Relaxed surfaces of CuLuO2 (R-3m)

Miller indices refer to the conventional cell with roughly a = 3.4 Å, c = 17.1 Å. A slab's termination, or an adsorbate's site, needn't be the most stable one. Unless it was free, the lattice is the bulk crystal's, which may come from another functional.

A (01-12) slab (6 Cu, 6 Lu and 12 O atoms), relaxed in r2SCAN:
24
Lattice="3.4264 0 0 0 6.025 0 0 0 30.4462" pbc="T T F"
O 0 2.369 7.752
Lu 1.713 1.26 8.343
Cu 0 4.076 8.318
O 0 5.83 8.771
O 1.713 1.343 10.477
Lu 0 6.006 10.987
Cu 1.713 3.058 11.077
O 1.713 4.775 11.651
O 0 0.436 13.19
Cu 0 2.159 13.768
Lu 1.713 5.197 13.842
O 0 3.866 14.395
O 1.713 5.441 16.052
Lu 0 4.109 16.604
Cu 1.713 1.123 16.679
O 1.713 2.845 17.256
O 0 4.531 18.795
Cu 0 0.223 19.369
Lu 1.713 3.301 19.46
O 0 1.938 19.969
O 1.713 3.476 21.675
Lu 0 2.021 22.103
Cu 1.713 5.231 22.128
O 1.713 0.913 22.694
